Relaxed point defects in SbCd2BiO6 (P21)

Each is one defect in a periodic cell, named by the atoms that it adds and removes. Nearby atoms may have rearranged, and its site needn't be the most stable one. Unless it was free, the lattice is the bulk crystal's, which may come from another functional.

Bi in place of one O atom (Bi9Cd16O47Sb8, charge +1), loosely relaxed in r2SCAN:
80
Lattice="-11.115 0 0.0264 -5.5102 5.8528 -8.1793 -5.5102 -5.8528 -8.1793" pbc="T T T"
O -14.299 1.171 -14.702
Cd -12.397 -0.061 -14.089
Cd -17.937 0.078 -14.112
O -10.537 -1.089 -13.591
O -16.195 -1.32 -13.403
O -9.007 2.532 -12.555
O -14.647 2.445 -12.395
Cd -12.507 -2.831 -12.257
Cd -17.97 -2.619 -12.274
Cd -15.2 0.236 -12.125
Cd -9.646 0.316 -12.098
O -13.133 -0.698 -12.033
O -18.596 -0.403 -12.012
O -11.578 1.448 -11.216
O -17.131 1.769 -10.665
O -17.204 -3.995 -10.622
O -11.723 -3.887 -10.505
Cd -15.21 -2.951 -10.368
Cd -9.659 -3.044 -10.422
O -10.664 -1.01 -10.377
O -16.223 -0.865 -10.387
Sb -12.434 -0.075 -10.294
Cd -15.217 2.948 -10.278
Sb -17.976 0.041 -10.201
O -7.907 4.255 -9.869
O -8.554 0.988 -9.817
O -14.025 1.059 -9.834
O -7.835 -1.607 -9.599
Cd -10.28 2.245 -9.58
O -13.522 -1.539 -9.499
O -13.539 4.324 -9.417
O -11.657 0.481 -8.482
Bi -15.15 -0.318 -8.367
O -6.418 -5.616 -8.333
Bi -9.493 -0.561 -8.333
O -6.37 0.38 -8.282
Bi -15.157 5.598 -8.308
Bi -12.464 -3.324 -8.182
O -11.71 -5.457 -8.138
Bi -6.897 -3.305 -8.108
O -15.905 -2.575 -8.08
Bi -7.055 2.609 -8.066
Bi -9.503 5.653 -8.067
O -10.167 -2.778 -8.006
O -15.95 3.364 -7.954
Bi -12.771 2.72 -7.874
O -10.598 3.494 -7.798
O -8.782 1.452 -6.891
O -14.134 -4.394 -6.833
O -14.414 1.454 -6.72
O -13.799 -1.593 -6.607
O -8.249 4.079 -6.598
O -7.977 -2.027 -6.492
O -13.704 4.116 -6.485
Cd -12.169 -0.119 -6.256
Sb -15.239 -2.906 -6.177
Sb -4.281 3.111 -6.073
O -5.822 -3.936 -6.045
Sb -9.704 -2.951 -6.05
Cd -6.982 0.007 -6.005
Sb -9.814 2.936 -6.025
O -6.015 2.128 -5.886
O -11.491 -3.713 -5.782
O -11.567 1.995 -5.834
O -10.354 -1.143 -5.682
O -5.191 -1.37 -5.496
Cd -3.586 0.366 -4.845
Cd -6.962 -2.771 -4.367
O -9.139 2.303 -4.284
O -3.531 2.556 -4.341
Cd -12.461 -2.719 -4.028
O -12.649 -0.42 -3.993
Cd -9.717 0.137 -3.986
O -7.594 -0.513 -3.9
Bi -4.286 -1.446 -3.024
O -10.65 -0.808 -2.181
Sb -6.822 -0.008 -2.08
Sb -12.452 0.061 -2.083
O -3.057 0.983 -1.664
O -8.46 1.07 -1.55

Bi in place of one O atom (Bi9Cd16O47Sb8, charge +3), loosely relaxed in r2SCAN:
80
Lattice="-11.115 0 0.0264 -5.5102 5.8528 -8.1793 -5.5102 -5.8528 -8.1793" pbc="T T T"
Cd -18.041 -0.003 -14.075
Cd -12.386 -0.035 -14.043
O -15.977 -1.111 -13.885
O -10.495 -1.084 -13.617
O -14.594 2.319 -12.387
O -9.134 2.565 -12.4
Cd -18.075 -2.805 -12.277
Cd -12.485 -2.852 -12.236
Cd -15.18 0.169 -12.161
Cd -9.643 0.297 -12.101
O -13.046 -0.673 -11.996
O -18.586 -0.612 -12.02
O -11.528 1.563 -10.979
O -17.15 1.692 -10.886
O -17.261 -4.019 -10.588
Cd -9.662 -2.911 -10.427
O -10.658 -0.969 -10.368
O -16.205 -0.895 -10.429
Cd -15.257 -2.945 -10.302
Sb -17.971 0.015 -10.264
Cd -15.328 2.902 -10.336
Sb -12.428 -0.046 -10.224
Cd -9.811 2.718 -10.131
O -8.563 0.959 -9.924
O -8.205 4.362 -9.939
O -14.054 1.056 -9.827
O -13.474 -1.587 -9.497
O -7.866 -1.578 -9.541
O -13.706 4.262 -9.399
Bi -9.494 -0.425 -8.392
Bi -15.178 -0.342 -8.439
O -11.771 0.394 -8.365
O -6.301 0.405 -8.377
O -6.549 -5.624 -8.315
Bi -15.349 5.591 -8.261
O -11.893 -5.568 -8.184
Bi -6.936 -3.262 -7.997
O -15.863 -2.635 -7.999
Bi -12.651 2.647 -7.972
Bi -7.018 2.589 -8.008
O -10.332 3.256 -7.985
Bi -12.503 -3.271 -7.89
O -10.272 -2.587 -7.888
O -16.022 3.445 -7.948
Bi -9.609 5.515 -7.835
O -14.419 1.544 -6.973
O -8.664 1.355 -6.766
O -14.173 -4.417 -6.683
O -8.658 -4.56 -6.618
O -8.138 4.029 -6.582
O -13.668 4.025 -6.512
O -8.007 -1.927 -6.445
O -13.585 -1.77 -6.426
Cd -11.838 -0.15 -6.228
Sb -4.152 -2.904 -6.086
Sb -9.738 2.876 -6.077
Sb -4.252 3.096 -6.097
Sb -9.668 -2.951 -5.996
O -6.017 2.127 -5.957
O -5.886 -3.861 -5.941
O -11.461 -3.823 -5.864
Cd -6.94 -0.007 -5.93
O -11.528 2.052 -5.862
O -5.053 -1.211 -5.606
Cd -14.42 0.2 -5.323
O -10.434 -1.343 -5.197
O -3.598 2.394 -4.39
O -9.169 2.389 -4.26
Cd -6.957 -2.813 -4.208
Cd -12.53 -2.672 -4.127
O -12.738 -0.362 -3.985
O -7.485 -0.635 -3.762
Cd -9.632 0.176 -3.805
Bi -4.491 -0.289 -2.988
O -6.007 1.528 -2.622
O -10.778 -0.855 -2.115
Sb -1.427 0.058 -2.094
Sb -7.07 -0.089 -1.869
O -8.628 1.043 -1.651
O -3.214 1.014 -1.743

Bi in place of one O atom (Bi9Cd16O47Sb8, charge +5), loosely relaxed in r2SCAN:
80
Lattice="-11.115 0 0.0264 -5.5102 5.8528 -8.1793 -5.5102 -5.8528 -8.1793" pbc="T T T"
Cd -12.35 -0.113 -14.228
Cd -17.988 -0.021 -14.227
O -15.948 -1.103 -13.968
O -10.661 -1.479 -13.47
O -8.94 2.36 -12.611
O -14.665 2.365 -12.495
Cd -15.162 0.185 -12.345
Cd -9.711 0.214 -12.25
Cd -12.287 -2.357 -12.088
O -18.654 -0.685 -12.135
O -13.022 -0.321 -12.08
O -11.37 1.678 -11.073
O -17.154 1.796 -10.768
O -10.683 -0.988 -10.463
O -16.175 -0.747 -10.538
Sb -17.982 0.068 -10.509
Cd -9.636 2.95 -10.481
Cd -9.806 -3.068 -10.371
Cd -15.182 2.953 -10.417
Cd -15.332 -2.869 -10.348
Sb -12.322 0.166 -10.318
O -8.543 1.012 -10.01
O -13.881 1.274 -9.783
O -13.481 -1.395 -9.625
O -7.913 4.214 -9.575
O -13.557 4.325 -9.412
O -7.427 -1.171 -9.143
O -6.366 -5.597 -8.386
O -11.852 -5.434 -8.354
Bi -14.796 -0.182 -8.426
Bi -9.606 -0.238 -8.383
O -11.78 0.42 -8.402
Bi -15.181 5.528 -8.34
Bi -9.701 5.466 -8.289
Bi -6.991 2.691 -8.193
Bi -7.156 -3.567 -8.086
O -10.171 3.214 -8.071
Bi -12.494 -3.206 -8.015
O -10.12 -2.542 -8.039
Bi -12.503 2.683 -7.963
O -16.115 -2.318 -7.899
O -15.95 3.309 -7.945
O -14.142 -4.372 -6.97
Bi -6.355 -0.661 -7.028
O -8.69 -4.529 -6.753
O -8.657 1.315 -6.767
O -14.068 1.38 -6.84
O -13.758 -1.69 -6.727
O -7.891 3.875 -6.602
O -13.683 3.98 -6.459
O -7.909 -1.971 -6.357
Sb -15.247 -2.957 -6.15
Sb -9.651 2.965 -6.15
O -5.819 -4.001 -6.057
Sb -9.702 -2.898 -6.1
O -5.697 1.603 -6.149
Sb -4.165 2.854 -6.106
O -11.505 -3.778 -6.008
Cd -12.395 0 -5.966
O -11.4 2.065 -5.899
O -10.572 -1.238 -5.471
O -5.141 -1.412 -5.347
Cd -7.397 1.066 -4.935
Cd -6.932 -2.807 -4.295
O -3.58 2.266 -4.306
O -9.01 2.565 -4.306
Cd -12.43 -2.702 -4.209
Cd -12.573 2.963 -4.216
Cd -4.207 0.129 -3.982
O -13.14 -0.582 -3.89
Cd -9.906 0.196 -3.862
O -7.695 -0.684 -3.751
O -6.159 1.595 -2.889
O -11.563 1.575 -2.763
O -10.787 -0.993 -2.173
O -5.226 -0.912 -2.208
Sb -12.53 -0.056 -2.103
Sb -7.004 -0.029 -2.023
O -8.656 1.078 -1.693
O -2.996 1.065 -1.655

Bi in place of one O atom (Bi9Cd16O47Sb8, charge -1), loosely relaxed in r2SCAN:
80
Lattice="-11.115 0 0.0264 -5.5102 5.8528 -8.1793 -5.5102 -5.8528 -8.1793" pbc="T T T"
Cd -17.954 -0.007 -14.193
Cd -12.432 0.031 -14.078
O -10.549 -1.115 -13.667
O -16.178 -1.32 -13.518
O -9.044 2.471 -12.532
O -14.523 2.362 -12.431
Cd -17.96 -2.658 -12.32
Cd -12.503 -2.749 -12.302
Cd -15.252 0.224 -12.165
O -18.606 -0.461 -12.056
Cd -9.652 0.266 -12.145
O -13.133 -0.618 -12.019
O -11.483 1.398 -11.128
O -17.099 1.696 -10.855
O -11.858 -3.864 -10.507
Cd -9.747 -3.094 -10.4
Cd -15.228 -2.9 -10.352
O -10.659 -1.03 -10.379
O -16.221 -0.898 -10.441
Sb -17.959 0.014 -10.26
Cd -15.258 2.928 -10.346
Sb -12.434 -0.068 -10.241
Cd -9.973 2.468 -9.91
O -8.49 0.998 -9.806
O -13.954 1.143 -9.759
O -8.395 -4.683 -9.666
O -7.883 -1.593 -9.654
O -14.178 -4.742 -9.65
O -13.468 -1.561 -9.483
O -13.577 4.283 -9.49
O -7.794 4.342 -9.442
Bi -9.476 -0.516 -8.372
O -6.309 0.315 -8.36
O -11.682 0.43 -8.414
O -11.888 -5.529 -8.276
O -6.231 -5.421 -8.286
Bi -9.564 5.537 -8.273
Bi -15.251 -0.37 -8.236
Bi -15.192 5.562 -8.213
Bi -12.52 -3.304 -8.12
O -15.763 -2.645 -8.097
Bi -6.949 -3.25 -8.024
O -10.274 -2.68 -7.969
Bi -12.711 2.629 -7.998
Bi -7.03 2.621 -7.993
O -15.941 3.271 -7.937
O -10.449 3.334 -7.88
O -14.206 -4.479 -6.76
O -8.727 1.376 -6.794
O -8.59 -4.51 -6.741
O -14.315 1.416 -6.724
O -8.086 -1.853 -6.529
O -13.556 -1.821 -6.474
O -13.653 4.009 -6.491
O -8.134 4.017 -6.529
Cd -12.145 -0.141 -6.257
Sb -15.223 -2.899 -6.139
O -4.941 -1.057 -6.073
Sb -4.227 3.054 -6.072
O -5.897 -3.745 -5.953
Sb -9.668 -2.971 -6.047
Sb -9.758 2.916 -6.043
Cd -6.975 0.003 -5.874
O -11.356 -3.94 -5.799
O -11.487 1.936 -5.823
O -5.947 2.074 -5.834
O -10.567 -1.365 -5.381
Cd -3.546 0.319 -4.832
O -9.127 2.415 -4.262
O -3.521 2.541 -4.312
Cd -12.499 -2.738 -4.194
Cd -6.926 -2.729 -4.136
Cd -9.986 0.29 -3.965
O -12.791 -0.496 -3.865
O -7.883 -0.309 -3.873
Bi -4.845 -1.061 -2.969
O -11.575 1.701 -2.674
O -10.69 -0.882 -2.106
Sb -7.107 0.085 -2.071
Sb -12.439 0.039 -1.994

Bi in place of one O atom (Bi9Cd16O47Sb8, charge +2, atomic moments summing to 0.8 μB), loosely relaxed in r2SCAN:
80
Lattice="-11.115 0 0.0264 -5.5102 5.8528 -8.1793 -5.5102 -5.8528 -8.1793" pbc="T T T"
Bi -15.152 -0.202 -15.957
Cd -12.388 -0.041 -14.069
Cd -18.009 0.112 -14.057
O -15.958 -1.006 -13.815
O -10.619 -1.19 -13.452
O -9.049 2.537 -12.493
O -14.635 2.56 -12.365
Cd -12.46 -2.747 -12.255
Cd -18.091 -2.767 -12.209
Cd -15.235 0.321 -12.098
Cd -9.637 0.277 -12.07
O -18.564 -0.583 -12.047
O -13.151 -0.603 -12.004
O -11.535 1.527 -11.136
O -17.002 1.56 -10.897
O -17.288 -4.032 -10.568
O -11.737 -3.904 -10.516
Cd -9.659 -3.144 -10.396
O -16.202 -0.967 -10.407
O -10.698 -1.033 -10.362
Cd -15.226 -2.985 -10.326
Sb -12.431 -0.03 -10.263
Cd -15.284 2.958 -10.261
Sb -17.958 -0.053 -10.247
O -8.543 0.916 -9.985
O -7.724 4.043 -10.024
O -14.011 1.117 -9.783
O -7.862 -1.691 -9.64
O -13.509 -1.508 -9.473
Cd -10.191 2.184 -9.53
O -13.616 4.352 -9.388
O -11.638 0.514 -8.451
Bi -9.467 -0.61 -8.374
Bi -15.154 -0.332 -8.393
O -6.389 0.328 -8.354
O -6.539 -5.653 -8.337
Bi -15.19 5.623 -8.312
O -11.781 -5.451 -8.091
Bi -12.459 -3.28 -8.116
Bi -6.892 -3.324 -8.049
O -10.142 -2.775 -8.003
O -15.899 -2.581 -8.03
Bi -7.052 2.605 -8.035
Bi -12.791 2.765 -7.905
O -16.005 3.418 -7.94
O -10.512 3.472 -7.865
O -8.811 1.444 -6.891
O -14.118 -4.362 -6.79
O -14.39 1.51 -6.813
O -13.789 -1.565 -6.559
O -8.131 4.021 -6.586
O -8.689 -4.554 -6.491
O -7.943 -1.962 -6.511
O -13.775 4.146 -6.499
Cd -12.116 -0.048 -6.254
Sb -15.233 -2.887 -6.128
Sb -4.304 3.096 -6.072
O -5.825 -3.906 -6.01
Sb -9.67 -2.875 -6.021
Cd -7.001 0.024 -5.999
Sb -9.771 2.968 -6.042
O -6.023 2.082 -5.922
O -11.47 -3.65 -5.808
O -11.564 2.141 -5.794
O -10.3 -1.053 -5.717
O -5.16 -1.32 -5.428
Cd -3.576 0.291 -5.037
O -3.605 2.424 -4.357
Cd -6.949 -2.737 -4.323
O -9.153 2.403 -4.274
Cd -12.485 -2.749 -4.001
O -12.708 -0.406 -4.031
Cd -9.677 0.18 -3.973
O -7.572 -0.492 -3.876
Bi -4.195 -1.358 -2.898
O -10.646 -0.782 -2.198
Sb -12.477 -0.002 -2.085
Sb -6.853 0.007 -2.044
O -3.253 0.642 -1.896
O -8.501 1.073 -1.551

Bi in place of one O atom (Bi9Cd16O47Sb8, charge +4, atomic moments summing to 0.8 μB), loosely relaxed in r2SCAN:
80
Lattice="-11.115 0 0.0264 -5.5102 5.8528 -8.1793 -5.5102 -5.8528 -8.1793" pbc="T T T"
Cd -18.032 -0.011 -14.091
Cd -12.386 -0.02 -14.018
O -15.977 -1.119 -13.874
O -10.484 -1.069 -13.652
O -14.609 2.319 -12.38
O -9.106 2.558 -12.387
Cd -18.095 -2.801 -12.293
Cd -12.485 -2.847 -12.272
Cd -15.176 0.171 -12.163
Cd -9.631 0.282 -12.103
O -13.046 -0.689 -11.988
O -18.574 -0.614 -12.022
O -11.505 1.549 -10.992
O -17.156 1.694 -10.857
O -17.27 -4.03 -10.626
Cd -9.657 -2.919 -10.425
O -10.656 -0.992 -10.368
O -16.192 -0.88 -10.423
Cd -15.292 -2.907 -10.322
Sb -17.97 0.006 -10.258
Cd -15.331 2.908 -10.324
Sb -12.415 -0.05 -10.224
Cd -9.795 2.677 -10.114
O -8.561 0.937 -9.924
O -8.231 4.374 -9.856
O -14.038 1.059 -9.845
O -13.459 -1.587 -9.477
O -7.859 -1.592 -9.54
O -13.694 4.297 -9.429
Bi -9.478 -0.432 -8.389
Bi -15.164 -0.32 -8.446
O -11.753 0.414 -8.37
O -6.3 0.388 -8.366
O -11.845 -5.625 -8.306
O -6.558 -5.604 -8.304
Bi -15.395 5.601 -8.239
Bi -6.933 -3.231 -7.962
O -15.867 -2.582 -7.952
Bi -7.019 2.575 -8.016
Bi -12.637 2.664 -7.991
O -10.322 3.273 -7.993
O -16.022 3.454 -7.966
Bi -12.513 -3.247 -7.884
O -10.282 -2.581 -7.876
Bi -9.55 5.498 -7.789
O -14.404 1.564 -7.003
O -8.664 1.35 -6.768
O -14.171 -4.42 -6.689
O -8.627 -4.538 -6.615
O -8.123 4.024 -6.576
O -13.649 4.027 -6.514
O -8.019 -1.901 -6.419
O -13.564 -1.777 -6.419
Cd -11.842 -0.153 -6.24
Sb -4.136 -2.9 -6.065
Sb -9.73 2.878 -6.082
Sb -4.245 3.105 -6.121
Sb -9.671 -2.954 -5.99
O -6.005 2.126 -5.966
O -11.452 -3.862 -5.882
O -5.877 -3.836 -5.922
Cd -6.919 -0.003 -5.931
O -11.527 2.049 -5.875
O -5.016 -1.195 -5.477
Cd -14.417 0.246 -5.364
O -10.493 -1.37 -5.172
O -3.624 2.371 -4.404
O -9.166 2.374 -4.266
Cd -6.976 -2.843 -4.188
Cd -12.499 -2.696 -4.134
O -12.865 -0.399 -3.946
Cd -9.679 0.182 -3.837
O -7.471 -0.65 -3.744
Bi -4.451 -0.363 -2.97
O -5.994 1.442 -2.676
O -10.799 -0.848 -2.128
Sb -1.436 0.068 -2.076
Sb -7.167 -0.005 -1.903
O -3.228 1.015 -1.778
O -8.705 1.095 -1.659

Bi in place of one Cd atom (Bi9Cd15O48Sb8, charge +3), loosely relaxed in r2SCAN:
80
Lattice="-11.115 0 0.0264 -5.5102 5.8528 -8.1793 -5.5102 -5.8528 -8.1793" pbc="T T T"
Cd -17.908 -0.033 -14.191
Cd -12.386 -0.019 -14.201
O -10.607 -1.365 -13.599
O -16.195 -1.361 -13.449
O -14.649 2.257 -12.509
O -9.049 2.607 -12.457
Cd -17.977 -2.719 -12.395
Cd -12.38 -2.741 -12.363
Cd -15.167 0.111 -12.167
Bi -9.691 0.301 -12.124
O -13.012 -0.565 -12.045
O -18.628 -0.479 -12.044
O -11.478 1.591 -10.983
O -17.232 1.792 -10.707
Cd -9.687 -2.987 -10.357
Cd -15.221 -2.928 -10.389
O -10.684 -0.975 -10.439
O -16.229 -0.848 -10.397
Cd -15.246 2.9 -10.375
Cd -9.713 2.95 -10.289
Sb -17.997 0.03 -10.228
Sb -12.447 -0.002 -10.236
O -8.687 0.967 -10.031
O -14.01 1.128 -9.773
O -8.525 -4.764 -9.663
O -7.889 -1.584 -9.586
O -13.518 -1.537 -9.52
O -13.396 4.322 -9.501
O -8 4.401 -9.451
O -11.768 0.338 -8.372
Bi -9.539 5.529 -8.357
O -11.581 -5.456 -8.328
O -6.231 -5.481 -8.339
Bi -15.169 -0.312 -8.294
Bi -9.606 -0.345 -8.334
O -6.406 0.363 -8.33
Bi -15.109 5.529 -8.325
Bi -6.934 -3.208 -8.077
Bi -12.589 -3.221 -7.997
O -15.892 -2.567 -8.021
O -10.353 -2.548 -7.97
Bi -12.612 2.587 -7.982
Bi -6.907 2.588 -8.002
O -15.795 3.25 -7.989
O -10.392 3.572 -7.958
O -8.69 1.468 -6.894
O -8.899 -4.744 -6.846
O -14.177 1.355 -6.767
O -14.235 -4.452 -6.723
O -13.64 -1.797 -6.604
O -8.204 4.158 -6.647
O -13.611 3.981 -6.471
O -8.074 -2.03 -6.447
Sb -9.785 -2.973 -6.09
Sb -4.161 -2.853 -6.113
Sb -4.143 2.899 -6.09
Sb -9.716 2.968 -6.073
Cd -12.403 -0.036 -5.953
Cd -6.981 -0.049 -6.004
O -11.431 1.981 -5.983
O -5.932 1.98 -5.989
O -11.559 -3.824 -5.905
O -5.882 -3.842 -5.901
O -5.018 -1.148 -5.625
O -10.599 -1.315 -5.352
O -9.036 2.348 -4.318
O -3.519 2.36 -4.298
Cd -6.992 -2.787 -4.213
Cd -12.457 -2.685 -4.137
Cd -4.147 0.172 -4.066
Cd -9.648 0.167 -3.964
O -7.493 -0.603 -3.855
O -13.082 -0.494 -3.794
O -5.987 1.626 -2.787
O -11.652 1.767 -2.611
O -10.696 -0.885 -2.201
O -5.067 -0.874 -2.229
Sb -6.854 0.008 -2.082
Sb -12.446 0.061 -2.027
O -8.472 1.083 -1.595

Bi in place of one Cd atom (Bi9Cd15O48Sb8, charge +1), loosely relaxed in r2SCAN:
80
Lattice="-11.115 0 0.0264 -5.5102 5.8528 -8.1793 -5.5102 -5.8528 -8.1793" pbc="T T T"
Cd -17.905 -0.042 -14.198
Cd -12.42 -0.001 -14.192
O -16.104 -1.296 -13.558
O -10.587 -1.34 -13.629
O -14.599 2.384 -12.459
Cd -17.991 -2.755 -12.374
Cd -12.428 -2.726 -12.399
O -9.034 2.594 -12.432
O -18.631 -0.549 -12.065
O -13.036 -0.538 -12.051
Cd -15.208 0.206 -12.141
Bi -9.687 0.301 -12.128
O -11.465 1.594 -10.96
O -17.119 1.648 -10.911
O -10.703 -0.974 -10.46
Cd -9.713 -2.987 -10.355
Cd -15.235 -2.94 -10.371
O -16.235 -0.924 -10.412
Sb -17.985 -0.007 -10.259
Cd -15.252 2.916 -10.342
Cd -9.664 2.985 -10.262
Sb -12.459 -0.007 -10.242
O -8.646 0.963 -10.072
O -14.063 1.084 -9.836
O -7.924 -1.576 -9.597
O -13.518 -1.54 -9.53
O -13.476 4.307 -9.53
O -7.92 4.343 -9.519
O -11.796 0.343 -8.374
O -6.362 0.362 -8.389
O -11.834 -5.478 -8.338
O -6.251 -5.468 -8.342
Bi -9.581 -0.356 -8.329
Bi -15.171 -0.323 -8.327
Bi -15.14 5.537 -8.311
Bi -9.587 5.573 -8.324
Bi -12.564 -3.244 -7.979
Bi -6.993 -3.225 -8.019
O -15.867 -2.554 -7.973
O -10.334 -2.545 -7.974
Bi -12.555 2.604 -7.982
Bi -6.948 2.626 -7.974
O -15.845 3.269 -7.985
O -10.317 3.319 -7.979
O -8.653 -4.464 -6.78
O -14.196 1.354 -6.785
O -8.672 1.376 -6.843
O -14.233 -4.46 -6.675
O -13.623 -1.81 -6.537
O -8.084 -1.841 -6.525
O -13.603 3.97 -6.47
O -8.039 3.974 -6.478
Sb -9.708 -2.91 -6.071
Sb -4.148 -2.844 -6.091
Sb -9.7 2.93 -6.085
Sb -4.137 2.901 -6.107
Cd -12.435 -0.014 -5.966
Cd -6.94 -0.009 -5.971
O -5.906 1.974 -5.977
O -11.465 -3.847 -5.921
O -5.878 -3.825 -5.874
O -11.457 1.997 -5.942
O -5.048 -1.19 -5.495
O -10.614 -1.287 -5.373
O -9.078 2.343 -4.307
O -3.543 2.363 -4.306
Cd -12.437 -2.684 -4.173
Cd -6.93 -2.722 -4.17
Cd -4.139 0.178 -3.987
Cd -9.716 0.19 -3.938
O -7.545 -0.563 -3.849
O -13.079 -0.511 -3.833
O -11.583 1.677 -2.708
O -6.063 1.67 -2.742
O -10.721 -0.913 -2.184
O -5.161 -0.881 -2.222
Sb -6.933 0.024 -2.065
Sb -12.473 0.036 -2.041
O -8.582 1.071 -1.622
O -2.993 1.098 -1.617

Bi in place of one Sb atom (Bi9Cd16O48Sb7, charge -2), loosely relaxed in r2SCAN:
80
Lattice="-11.115 0 0.0264 -5.5102 5.8528 -8.1793 -5.5102 -5.8528 -8.1793" pbc="T T T"
Cd -17.948 -0.074 -14.2
Cd -12.441 -0.014 -14.217
O -10.577 -1.242 -13.734
O -16.076 -1.23 -13.562
O -14.525 2.371 -12.515
Cd -12.445 -2.703 -12.375
O -9.011 2.348 -12.447
Cd -18.067 -2.8 -12.325
O -18.828 -0.735 -12.303
Cd -9.731 0.203 -12.27
O -12.995 -0.531 -12.052
Cd -15.17 0.24 -12.125
O -17.001 1.952 -10.957
O -11.574 1.699 -10.907
Cd -9.755 -2.933 -10.354
O -15.919 -0.942 -10.372
O -10.622 -0.842 -10.434
Bi -18.004 0.028 -10.382
Cd -9.733 2.93 -10.379
Cd -15.188 2.977 -10.391
Cd -15.175 -2.961 -10.322
Sb -12.398 0.022 -10.24
O -14.022 1.098 -9.805
O -8.648 1.255 -9.564
O -13.467 4.293 -9.582
O -7.929 4.32 -9.601
O -13.304 -1.6 -9.541
O -8.111 -1.744 -9.439
O -11.822 -5.516 -8.355
O -6.285 -5.521 -8.351
Bi -15.159 -0.33 -8.351
Bi -9.558 -0.296 -8.301
O -11.796 0.373 -8.326
Bi -15.174 5.509 -8.296
Bi -9.566 5.515 -8.347
Bi -7.026 -3.199 -8.065
O -6.166 0.332 -8.106
Bi -7.037 2.494 -8.061
Bi -12.584 2.6 -8.052
Bi -12.547 -3.267 -7.968
O -10.398 -2.577 -7.953
O -15.888 3.252 -8.026
O -15.819 -2.551 -7.916
O -10.378 3.333 -7.941
O -8.644 -4.458 -6.857
O -14.218 1.378 -6.755
O -14.248 -4.533 -6.749
O -8.691 1.38 -6.712
O -13.675 3.995 -6.651
O -8.041 -1.883 -6.481
O -8.091 3.999 -6.547
O -13.543 -1.938 -6.366
Sb -4.133 -2.954 -6.057
Sb -9.705 -2.928 -6.095
Sb -4.177 2.943 -6.142
Sb -9.727 2.967 -6.063
Cd -12.435 -0.009 -6.045
Cd -6.831 -0.026 -5.976
O -11.419 -3.915 -5.914
O -5.86 -3.904 -5.874
O -11.479 2.026 -5.874
O -5.931 2.045 -5.895
O -10.596 -1.286 -5.399
O -5.023 -1.332 -5.325
O -9.096 2.391 -4.275
O -3.614 2.393 -4.325
Cd -6.886 -2.706 -4.227
Cd -12.458 -2.633 -4.226
Cd -9.682 0.219 -4.011
Cd -4.13 0.222 -3.976
O -7.525 -0.515 -3.875
O -13.062 -0.425 -3.881
O -6.056 1.677 -2.724
O -11.632 1.758 -2.604
O -10.699 -0.821 -2.255
O -5.167 -0.9 -2.246
Sb -12.476 0.041 -2.055
Sb -6.927 0.023 -2.07
O -3.027 1.068 -1.671
O -8.569 1.051 -1.633

Bi in place of one Sb atom (Bi9Cd16O48Sb7, charge -1, atomic moments summing to 0.9 μB), loosely relaxed in r2SCAN:
80
Lattice="-11.115 0 0.0264 -5.5102 5.8528 -8.1793 -5.5102 -5.8528 -8.1793" pbc="T T T"
Cd -17.941 -0.056 -14.195
Cd -12.424 -0.02 -14.206
O -10.558 -1.242 -13.709
O -16.085 -1.246 -13.571
O -14.554 2.378 -12.495
O -9.025 2.352 -12.459
Cd -12.451 -2.723 -12.375
Cd -18.042 -2.791 -12.342
O -18.756 -0.676 -12.222
Cd -15.161 0.223 -12.153
Cd -9.719 0.204 -12.244
O -12.999 -0.54 -12.054
O -11.575 1.701 -10.899
O -17.042 1.884 -10.943
Cd -9.733 -2.931 -10.352
O -15.999 -0.924 -10.384
O -10.635 -0.857 -10.427
Cd -9.722 2.931 -10.381
Cd -15.204 2.961 -10.375
Cd -15.199 -2.96 -10.328
Bi -17.997 0.03 -10.317
Sb -12.407 0.024 -10.249
O -14.047 1.086 -9.818
O -8.614 1.21 -9.629
O -13.47 4.298 -9.572
O -7.926 4.317 -9.581
O -8.059 -1.669 -9.474
O -13.37 -1.578 -9.546
O -11.826 -5.508 -8.354
O -6.279 -5.514 -8.348
Bi -15.13 -0.322 -8.34
Bi -9.583 -0.302 -8.299
O -11.817 0.366 -8.333
Bi -15.161 5.52 -8.306
Bi -9.577 5.525 -8.347
O -6.182 0.343 -8.187
Bi -12.543 -3.264 -7.977
Bi -7.004 -3.23 -8.039
O -10.362 -2.579 -7.969
Bi -7.026 2.548 -8.033
Bi -12.57 2.607 -8.038
O -15.881 3.265 -8.013
O -10.356 3.312 -7.956
O -15.836 -2.557 -7.937
O -14.236 -4.516 -6.758
O -8.647 -4.473 -6.826
O -14.221 1.375 -6.761
O -8.682 1.372 -6.734
O -13.647 3.991 -6.591
O -8.043 -1.877 -6.488
O -8.077 3.99 -6.522
O -13.559 -1.921 -6.398
Sb -9.7 -2.925 -6.093
Sb -4.138 -2.941 -6.071
Sb -4.168 2.941 -6.131
Sb -9.721 2.953 -6.068
Cd -12.444 -0.008 -6.023
Cd -6.841 -0.027 -5.996
O -11.431 -3.893 -5.922
O -5.877 -3.885 -5.902
O -11.476 2.017 -5.891
O -5.923 2.033 -5.908
O -10.602 -1.287 -5.406
O -5.027 -1.314 -5.354
O -9.105 2.379 -4.276
O -3.591 2.4 -4.317
Cd -6.897 -2.706 -4.222
Cd -12.471 -2.647 -4.233
Cd -9.677 0.199 -4.005
Cd -4.141 0.223 -3.976
O -7.52 -0.52 -3.877
O -13.075 -0.45 -3.87
O -6.048 1.677 -2.726
O -11.64 1.752 -2.606
O -10.709 -0.846 -2.25
O -5.163 -0.9 -2.239
Sb -12.481 0.038 -2.053
Sb -6.925 0.023 -2.074
O -3.029 1.071 -1.658
O -8.568 1.056 -1.638
